Relaxed structures: P63mc GaN(10-10) on I-42m Zr3GeO8(001)

3 cells of GaN(10-10) on 2 of Zr3GeO8(001), with [0001] along [100]; the film is strained by +4.9% and −3.4% in the plane and −0.8% along its normal. The learned potential PET-MAD placed the film on the substrate, for up to three pairs of terminations. DFT then relaxed up to 6 Å on each side of the interface, with the rest of the substrate held and the rest of the film rigid, and the same atoms of each slab alone.

The strained slab of P63mc GaN(10-10) alone (42 Ga and 42 N atoms), relaxed in r2SCAN+rVV10:
84
Lattice="5.0088 0 0 0 10.0177 0 0 0 30.24" pbc="T T F"
N 2.534 2.132 6.553
N 2.534 5.472 6.553
N 2.534 8.811 6.553
Ga 4.336 2.132 6.754
Ga 4.336 5.472 6.754
Ga 4.336 8.811 6.754
Ga 1.986 0.463 7.296
Ga 1.986 3.802 7.296
Ga 1.986 7.141 7.296
N 0.055 0.463 7.351
N 0.055 3.802 7.351
N 0.055 7.141 7.351
N 2.528 0.463 9.241
N 2.529 3.803 9.241
N 2.529 7.142 9.241
Ga 4.452 0.463 9.257
Ga 4.452 3.802 9.257
Ga 4.452 7.141 9.257
N 0.035 2.132 10.079
Ga 1.975 2.133 10.09
N 0.035 5.472 10.079
Ga 1.975 5.472 10.09
N 0.035 8.811 10.079
Ga 1.975 8.811 10.09
Ga 4.467 2.132 11.941
Ga 4.467 5.471 11.941
Ga 4.467 8.81 11.941
N 2.531 2.134 11.961
N 2.531 5.474 11.961
N 2.531 8.813 11.961
N 0.027 0.464 12.812
Ga 1.963 0.464 12.832
N 0.027 3.803 12.812
Ga 1.963 3.803 12.832
N 0.027 7.142 12.812
Ga 1.963 7.143 12.832
N 2.531 0.465 14.694
Ga 4.467 0.462 14.674
N 2.531 3.804 14.694
Ga 4.467 3.801 14.674
N 2.531 7.143 14.694
Ga 4.467 7.14 14.674
N 0.027 2.133 15.545
N 0.027 5.472 15.545
N 0.027 8.812 15.545
Ga 1.963 2.134 15.565
Ga 1.963 5.473 15.565
Ga 1.963 8.812 15.565
N 2.531 2.134 17.427
Ga 4.467 2.132 17.407
N 2.531 5.474 17.427
Ga 4.467 5.471 17.407
N 2.531 8.813 17.427
Ga 4.467 8.81 17.407
N 0.027 0.464 18.278
Ga 1.963 0.464 18.298
N 0.027 3.803 18.278
Ga 1.963 3.803 18.298
N 0.027 7.142 18.278
Ga 1.963 7.143 18.298
N 2.542 0.462 20.16
Ga 4.484 0.462 20.15
N 2.542 3.802 20.16
Ga 4.484 3.802 20.15
N 2.542 7.141 20.16
Ga 4.484 7.141 20.15
N 0.025 2.132 21.006
Ga 1.952 2.132 20.978
N 0.025 5.471 21.006
Ga 1.952 5.472 20.978
N 0.025 8.81 21.006
Ga 1.952 8.811 20.978
N 2.561 2.131 22.89
Ga 4.49 2.132 22.942
N 2.561 5.471 22.89
Ga 4.49 5.471 22.942
N 2.561 8.81 22.89
Ga 4.49 8.81 22.942
Ga 1.828 0.462 23.473
Ga 1.828 3.801 23.473
Ga 1.828 7.14 23.473
N 0.029 0.462 23.701
N 0.029 3.801 23.701
N 0.029 7.141 23.701

The interface (42 Ga, 8 Ge, 42 N, 64 O and 24 Zr atoms), relaxed in r2SCAN+rVV10:
180
Lattice="5.0088 0 0 0 10.0177 0 0 0 53.76" pbc="T T F"
O 1.163 1.177 7.409
O 3.839 3.853 7.41
O 1.163 6.186 7.409
O 3.839 8.861 7.41
Zr 2.498 0.009 8.366
Zr 5.004 2.514 8.367
Zr 2.498 5.018 8.366
Zr 5.004 7.523 8.367
O 3.505 1.508 9.259
O 1.502 3.511 9.257
O 3.505 6.516 9.259
O 1.502 8.52 9.257
O 1.074 1.077 10.085
O 3.936 3.934 10.084
O 1.074 6.085 10.085
O 3.936 8.943 10.084
Ge 0 0 10.995
Zr 2.503 2.506 10.971
Ge 0 5.009 10.995
Zr 2.503 7.514 10.971
O 3.93 1.078 11.907
O 1.079 3.932 11.908
O 3.93 6.087 11.907
O 1.079 8.941 11.908
O 1.519 1.519 12.651
O 3.49 3.49 12.651
O 1.519 6.528 12.651
O 3.49 8.499 12.651
Zr 2.504 0 13.602
Zr 0 2.504 13.602
Zr 2.504 5.009 13.602
Zr 0 7.513 13.602
O 4.023 0.986 14.554
O 0.986 4.023 14.554
O 4.023 5.994 14.554
O 0.986 9.032 14.554
O 1.435 1.435 15.279
O 3.573 3.573 15.279
O 1.435 6.444 15.279
O 3.573 8.582 15.279
Zr 0 0 16.216
Ge 2.504 2.504 16.216
Zr 0 5.009 16.216
Ge 2.504 7.513 16.216
O 3.573 1.435 17.153
O 1.435 3.573 17.153
O 3.573 6.444 17.153
O 1.435 8.582 17.153
O 0.986 0.986 17.878
O 4.023 4.023 17.878
O 0.986 5.994 17.878
O 4.023 9.032 17.878
Zr 2.504 0 18.829
Zr 0 2.504 18.829
Zr 2.504 5.009 18.829
Zr 0 7.513 18.829
O 3.49 1.519 19.781
O 1.519 3.49 19.781
O 3.49 6.528 19.781
O 1.519 8.499 19.781
O 1.069 1.069 20.506
O 3.94 3.94 20.506
O 1.069 6.078 20.506
O 3.94 8.949 20.506
Ge 0 0 21.443
Zr 2.504 2.504 21.443
Ge 0 5.009 21.443
Zr 2.504 7.513 21.443
O 3.896 6.054 22.334
O 3.951 1.056 22.396
O 1.077 3.948 22.359
O 1.079 8.969 22.385
O 3.486 3.475 23.131
O 1.494 6.561 23.103
O 3.504 8.475 23.125
O 1.533 1.534 23.155
Zr 2.5 5.047 23.981
Zr 2.517 9.992 24.019
Zr 4.999 2.5 24.103
Zr 0.038 7.569 24.14
O 4.019 5.979 24.925
O 1.076 4.008 24.966
O 3.876 1.02 25.093
O 1.046 9.119 25.052
O 3.783 3.471 25.828
O 1.36 6.483 25.779
O 3.758 8.556 25.788
O 1.125 1.597 25.876
Ge 2.463 2.546 26.565
Ge 2.622 7.454 26.589
Zr 4.987 4.989 26.704
Zr 4.936 0.122 26.826
O 1.751 3.896 27.427
O 3.563 6.246 27.418
O 1.749 8.633 27.549
O 3.065 1.221 27.56
N 0.164 1.007 28.913
N 4.907 4.54 29.01
Ga 2.032 1.097 29.242
Ga 1.824 4.452 29.268
N 4.908 7.858 29.312
Ga 1.753 7.915 29.357
Ga 4.479 2.793 29.849
Ga 4.327 6.184 29.948
N 2.538 2.799 30.021
N 2.398 6.152 29.997
N 2.544 9.526 30.136
Ga 4.457 9.486 30.079
N 5.005 2.808 31.779
Ga 1.932 2.812 31.878
Ga 1.868 6.15 31.877
N 4.947 6.134 31.868
N 0.001 9.531 31.945
Ga 1.925 9.519 31.955
N 2.477 4.482 32.728
Ga 4.417 4.477 32.724
N 2.479 7.814 32.736
Ga 4.417 7.814 32.741
N 2.503 1.176 32.761
Ga 4.433 1.179 32.75
Ga 1.912 1.148 34.59
N 4.985 1.151 34.61
Ga 1.912 4.488 34.59
N 4.985 4.49 34.61
Ga 1.912 7.827 34.59
N 4.985 7.83 34.61
N 2.481 2.82 35.461
Ga 4.417 2.82 35.481
N 2.481 6.159 35.461
Ga 4.417 6.159 35.481
N 2.481 9.498 35.461
Ga 4.417 9.498 35.481
Ga 1.912 2.818 37.323
N 4.985 2.821 37.343
Ga 1.912 6.157 37.323
N 4.985 6.16 37.343
Ga 1.912 9.497 37.323
N 4.985 9.499 37.343
N 2.481 1.15 38.194
Ga 4.417 1.151 38.214
N 2.481 4.489 38.194
Ga 4.417 4.49 38.214
N 2.481 7.829 38.194
Ga 4.417 7.829 38.214
Ga 1.912 1.148 40.056
N 4.985 1.151 40.076
Ga 1.912 4.488 40.056
N 4.985 4.49 40.076
Ga 1.912 7.827 40.056
N 4.985 7.83 40.076
N 2.481 2.82 40.927
Ga 4.417 2.82 40.947
N 2.481 6.159 40.927
Ga 4.417 6.159 40.947
N 2.481 9.498 40.927
Ga 4.417 9.498 40.947
Ga 1.929 2.818 42.799
N 4.996 2.818 42.809
Ga 1.929 6.158 42.799
N 4.996 6.158 42.809
Ga 1.929 9.497 42.799
N 4.996 9.497 42.809
Ga 4.406 1.149 43.627
Ga 4.406 4.489 43.627
Ga 4.406 7.828 43.627
N 2.479 1.149 43.655
N 2.479 4.488 43.655
N 2.479 7.827 43.655
N 0.005 1.148 45.539
N 0.005 4.487 45.539
N 0.005 7.827 45.539
Ga 1.935 1.149 45.591
Ga 1.935 4.488 45.591
Ga 1.935 7.827 45.591
Ga 4.282 2.818 46.121
Ga 4.282 6.157 46.121
Ga 4.282 9.496 46.121
N 2.482 2.818 46.35
N 2.482 6.157 46.35
N 2.482 9.497 46.35
